Relaxed surfaces of YCuSb2 (P4/nmm)

Miller indices refer to the conventional cell with roughly a = 4.3 Å, c = 9.9 Å. A slab's termination, or an adsorbate's site, needn't be the most stable one. Unless it was free, the lattice is the bulk crystal's, which may come from another functional.

A (102) slab (6 Cu, 12 Sb and 6 Y atoms), relaxed in r2SCAN:
24
Lattice="4.2559 0 0 0 13.2106 0 0 0 23.4369" pbc="T T F"
Sb 1.064 1.605 7.435
Sb 1.064 5.672 8.025
Y 1.064 11.645 8.041
Cu 1.064 8.17 8.133
Sb 3.192 9.529 8.425
Sb 3.192 0.578 9.163
Cu 3.192 6.857 9.205
Y 3.192 3.72 9.341
Cu 1.064 5.738 10.682
Y 1.064 8.946 10.934
Sb 1.064 12.294 10.994
Sb 1.064 3.133 11.552
Sb 3.192 6.835 11.885
Sb 3.192 10.885 12.443
Y 3.192 1.022 12.503
Cu 3.192 4.23 12.755
Y 1.064 6.248 14.096
Cu 1.064 3.111 14.232
Sb 1.064 9.39 14.274
Sb 1.064 0.439 15.012
Cu 3.192 1.798 15.304
Sb 3.192 4.296 15.412
Y 3.192 11.533 15.396
Sb 3.192 8.364 16.002

A (102) slab with H added as an adsorbate (12 Cu, 1 H, 24 Sb and 12 Y atoms), relaxed in r2SCAN with the first 26 atoms held:
49
Lattice="8.5119 0 0 0 13.2106 0 0 0 23.4369" pbc="T T F"
Sb 1.064 1.605 6.185
Sb 5.32 1.605 6.185
Sb 1.064 5.672 6.775
Sb 5.32 5.672 6.775
Y 1.064 11.645 6.791
Y 5.32 11.645 6.791
Cu 1.064 8.17 6.883
Cu 5.32 8.17 6.883
Sb 3.192 9.529 7.175
Sb 7.448 9.529 7.175
Sb 3.192 0.578 7.913
Sb 7.448 0.578 7.913
Cu 3.192 6.857 7.955
Cu 7.448 6.857 7.955
Y 3.192 3.72 8.091
Y 7.448 3.72 8.091
Cu 1.064 5.738 9.432
Cu 5.32 5.738 9.432
Y 1.064 8.946 9.684
Y 5.32 8.946 9.684
Sb 1.064 12.294 9.744
Sb 5.32 12.294 9.744
Sb 1.064 3.133 10.302
Sb 5.32 3.133 10.302
Sb 3.192 6.835 10.635
Sb 7.448 6.835 10.635
Sb 3.196 10.968 11.225
Sb 7.446 10.969 11.226
Y 3.215 1.047 11.266
Y 7.425 1.047 11.268
Cu 3.196 4.235 11.511
Cu 7.443 4.235 11.511
Y 1.063 6.226 12.814
Y 5.319 6.275 12.834
Sb 1.062 9.357 12.939
Cu 5.319 3.083 13.003
Cu 1.063 3.205 12.972
Sb 5.322 9.428 13.097
Sb 1.065 0.604 13.583
Sb 5.321 0.364 13.775
Cu 3.249 1.815 14.067
Cu 7.393 1.815 14.068
Sb 3.215 4.314 14.172
Sb 7.423 4.315 14.172
Y 2.92 11.562 14.306
Y 7.721 11.562 14.31
Sb 3.137 8.366 14.694
Sb 7.503 8.364 14.696
H 1.066 11.341 15.418

A (102) slab with H added as an adsorbate (12 Cu, 1 H, 24 Sb and 12 Y atoms), relaxed in r2SCAN with the first 26 atoms held:
49
Lattice="8.5119 0 0 0 13.2106 0 0 0 23.4369" pbc="T T F"
Sb 1.064 1.605 6.185
Sb 5.32 1.605 6.185
Sb 1.064 5.672 6.775
Sb 5.32 5.672 6.775
Y 1.064 11.645 6.791
Y 5.32 11.645 6.791
Cu 1.064 8.17 6.883
Cu 5.32 8.17 6.883
Sb 3.192 9.529 7.175
Sb 7.448 9.529 7.175
Sb 3.192 0.578 7.913
Sb 7.448 0.578 7.913
Cu 3.192 6.857 7.955
Cu 7.448 6.857 7.955
Y 3.192 3.72 8.091
Y 7.448 3.72 8.091
Cu 1.064 5.738 9.432
Cu 5.32 5.738 9.432
Y 1.064 8.946 9.684
Y 5.32 8.946 9.684
Sb 1.064 12.294 9.744
Sb 5.32 12.294 9.744
Sb 1.064 3.133 10.302
Sb 5.32 3.133 10.302
Sb 3.192 6.835 10.635
Sb 7.448 6.835 10.635
Y 7.448 1.02 11.185
Sb 7.448 10.879 11.175
Sb 3.192 10.996 11.222
Y 3.192 1.083 11.352
Cu 7.448 4.238 11.521
Cu 3.192 4.257 11.466
Y 1.092 6.21 12.85
Y 5.292 6.21 12.85
Cu 0.962 3.115 12.954
Cu 5.422 3.115 12.954
Sb 1.079 9.387 13.067
Sb 5.305 9.387 13.067
Sb 0.995 0.442 13.557
Sb 5.389 0.442 13.557
Cu 7.448 1.835 14.056
Sb 3.192 4.003 14.098
Y 7.448 11.549 14.12
Sb 7.448 4.333 14.212
Y 3.192 11.648 14.293
Cu 3.192 1.433 14.546
Sb 7.448 8.388 14.743
Sb 3.192 8.32 14.763
H 3.192 0.174 15.604

A (102) slab (12 Cu, 24 Sb and 12 Y atoms), relaxed in HSE06+D4 with the first 26 atoms held:
48
Lattice="8.5119 0 0 0 13.2106 0 0 0 23.4369" pbc="T T F"
Sb 1.064 1.605 6.185
Sb 5.32 1.605 6.185
Sb 1.064 5.672 6.775
Sb 5.32 5.672 6.775
Y 1.064 11.645 6.791
Y 5.32 11.645 6.791
Cu 1.064 8.17 6.883
Cu 5.32 8.17 6.883
Sb 3.192 9.529 7.175
Sb 7.448 9.529 7.175
Sb 3.192 0.578 7.913
Sb 7.448 0.578 7.913
Cu 3.192 6.857 7.955
Cu 7.448 6.857 7.955
Y 3.192 3.72 8.091
Y 7.448 3.72 8.091
Cu 1.064 5.738 9.432
Cu 5.32 5.738 9.432
Y 1.064 8.946 9.684
Y 5.32 8.946 9.684
Sb 1.064 12.294 9.744
Sb 5.32 12.294 9.744
Sb 1.064 3.133 10.302
Sb 5.32 3.133 10.302
Sb 3.192 6.835 10.635
Sb 7.448 6.835 10.635
Sb 3.192 10.932 11.103
Sb 7.448 10.932 11.103
Y 3.192 1.051 11.222
Y 7.448 1.051 11.222
Cu 3.192 4.261 11.432
Cu 7.448 4.261 11.432
Y 1.064 6.233 12.788
Y 5.32 6.233 12.788
Sb 1.064 9.405 12.905
Sb 5.32 9.405 12.905
Cu 1.064 3.108 12.962
Cu 5.32 3.108 12.962
Sb 1.064 0.414 13.625
Sb 5.32 0.414 13.625
Cu 3.192 1.801 14.061
Cu 7.448 1.801 14.061
Sb 3.192 4.32 14.098
Sb 7.448 4.32 14.098
Y 3.192 11.553 14.057
Y 7.448 11.553 14.057
Sb 3.192 8.426 14.579
Sb 7.448 8.426 14.579

A (102) slab with H added as an adsorbate (12 Cu, 1 H, 24 Sb and 12 Y atoms), relaxed in HSE06+D4 with the first 26 atoms held:
49
Lattice="8.5119 0 0 0 13.2106 0 0 0 23.4369" pbc="T T F"
Sb 1.064 1.605 6.185
Sb 5.32 1.605 6.185
Sb 1.064 5.672 6.775
Sb 5.32 5.672 6.775
Y 1.064 11.645 6.791
Y 5.32 11.645 6.791
Cu 1.064 8.17 6.883
Cu 5.32 8.17 6.883
Sb 3.192 9.529 7.175
Sb 7.448 9.529 7.175
Sb 3.192 0.578 7.913
Sb 7.448 0.578 7.913
Cu 3.192 6.857 7.955
Cu 7.448 6.857 7.955
Y 3.192 3.72 8.091
Y 7.448 3.72 8.091
Cu 1.064 5.738 9.432
Cu 5.32 5.738 9.432
Y 1.064 8.946 9.684
Y 5.32 8.946 9.684
Sb 1.064 12.294 9.744
Sb 5.32 12.294 9.744
Sb 1.064 3.133 10.302
Sb 5.32 3.133 10.302
Sb 3.192 6.835 10.635
Sb 7.448 6.835 10.635
Y 3.219 1.061 11.237
Y 7.422 1.061 11.236
Sb 3.194 10.982 11.156
Sb 7.442 10.981 11.154
Cu 3.196 4.253 11.435
Cu 7.445 4.253 11.435
Y 1.066 6.204 12.77
Y 5.321 6.247 12.777
Sb 1.08 9.349 12.838
Cu 5.321 3.055 12.978
Cu 1.065 3.168 12.956
Sb 5.336 9.41 12.971
Sb 1.067 0.546 13.457
Sb 5.323 0.312 13.646
Cu 3.244 1.782 14.076
Cu 7.401 1.782 14.075
Sb 3.215 4.307 14.105
Sb 7.427 4.306 14.104
Y 2.924 11.549 14.215
Y 7.727 11.547 14.212
Sb 3.156 8.376 14.546
Sb 7.513 8.373 14.545
H 1.069 11.305 15.307
